Relaxed structures: Fm-3m CoO(100) on Fm-3m MgO(100)

1 cell of CoO(100) on 2 of MgO(100), with [011] along [011]; the film is strained by −0.7% and −0.8% in the plane and +0.7% along its normal. The learned potential PET-MAD placed the film on the substrate, for up to three pairs of terminations. DFT then relaxed up to 6 Å on each side of the interface, with the rest of the substrate held and the rest of the film rigid, and the same atoms of each slab alone.

The interface (22 Co, 18 Mg and 40 O atoms), relaxed in r2SCAN+rVV10:
80
Lattice="2.9591 0 0 0 5.9181 0 0 0 53.76" pbc="T T F"
Mg 2.956 0 6.943
O 1.477 1.479 6.927
Mg 2.956 2.959 6.943
O 1.477 4.438 6.927
O 2.956 -0.001 9.05
Mg 1.477 1.479 9.031
O 2.956 2.958 9.05
Mg 1.477 4.438 9.031
Mg 2.957 0 11.126
O 1.478 1.479 11.143
Mg 2.957 2.959 11.126
O 1.478 4.438 11.143
O 0 0 13.226
Mg 1.48 1.48 13.226
O 0 2.959 13.226
Mg 1.48 4.439 13.226
Mg 0 0 15.318
O 1.48 1.48 15.318
Mg 0 2.959 15.318
O 1.48 4.439 15.318
O 0 0 17.41
Mg 1.48 1.48 17.41
O 0 2.959 17.41
Mg 1.48 4.439 17.41
O 1.481 1.478 19.498
Mg 0.001 2.957 19.498
O 1.481 4.437 19.498
Mg 0.001 5.917 19.498
Mg 1.482 1.476 21.583
O 0.002 2.956 21.587
Mg 1.482 4.435 21.583
O 0.002 5.915 21.587
O 1.482 1.475 23.666
Mg 0.003 2.955 23.687
O 1.482 4.434 23.666
Mg 0.003 5.914 23.687
O 0.004 0.003 25.769
Co 1.483 1.483 25.788
O 0.004 2.962 25.769
Co 1.483 4.442 25.788
Co 0.005 0.001 27.885
O 1.485 1.48 27.889
Co 0.005 2.96 27.885
O 1.485 4.439 27.889
O 0.007 0.003 30
Co 1.486 1.483 30.002
O 0.006 2.963 30
Co 1.486 4.442 30.002
Co 0.007 0.007 32.123
O 1.487 1.486 32.123
Co 0.007 2.966 32.123
O 1.487 4.445 32.123
O 0.007 0.01 34.245
Co 1.487 1.49 34.245
O 0.007 2.969 34.245
Co 1.487 4.449 34.245
Co 0.007 0.014 36.367
O 1.487 1.494 36.367
Co 0.007 2.973 36.367
O 1.487 4.453 36.367
O 0.007 0.018 38.489
Co 1.487 1.497 38.489
O 0.007 2.977 38.489
Co 1.487 4.456 38.489
Co 0.007 0.022 40.61
O 1.487 1.501 40.61
Co 0.007 2.981 40.61
O 1.487 4.46 40.61
O 0.006 0.021 42.694
Co 1.486 1.501 42.711
O 0.006 2.98 42.694
Co 1.486 4.46 42.711
Co 0.005 0.021 44.805
O 1.484 1.5 44.786
Co 0.005 2.98 44.805
O 1.485 4.459 44.787
O 0.005 0.021 46.909
Co 1.484 1.5 46.893
O 0.005 2.98 46.91
Co 1.484 4.46 46.893

The strained slab of Fm-3m CoO(100) alone (22 Co and 22 O atoms), relaxed in r2SCAN+rVV10:
44
Lattice="2.9591 0 0 0 5.9181 0 0 0 34.56" pbc="T T F"
Co 1.486 1.45 6.716
O 0.007 2.948 6.696
Co 1.486 4.409 6.716
O 0.007 5.907 6.696
Co 0.007 0.005 8.805
O 1.486 1.487 8.823
Co 0.007 2.964 8.805
O 1.487 4.446 8.822
O 0.008 0.001 10.928
Co 1.487 1.481 10.926
O 0.008 2.96 10.928
Co 1.487 4.44 10.926
O 1.488 1.479 13.036
Co 0.008 2.958 13.036
O 1.488 4.438 13.036
Co 0.008 5.917 13.036
O 0.008 0.003 15.158
Co 1.488 1.483 15.158
O 0.008 2.962 15.158
Co 1.488 4.442 15.158
Co 0.008 0.007 17.28
O 1.488 1.486 17.28
Co 0.008 2.966 17.28
O 1.488 4.445 17.28
O 0.008 0.011 19.402
Co 1.488 1.49 19.402
O 0.008 2.97 19.402
Co 1.488 4.449 19.402
Co 0.008 0.014 21.523
O 1.488 1.494 21.523
Co 0.008 2.973 21.523
O 1.488 4.453 21.523
O 0.007 0.014 23.607
Co 1.487 1.494 23.624
O 0.007 2.973 23.607
Co 1.487 4.453 23.624
Co 0.006 0.014 25.718
O 1.486 1.493 25.699
Co 0.006 2.973 25.718
O 1.486 4.452 25.7
O 0.006 0.014 27.822
Co 1.485 1.493 27.806
O 0.006 2.973 27.823
Co 1.485 4.452 27.807
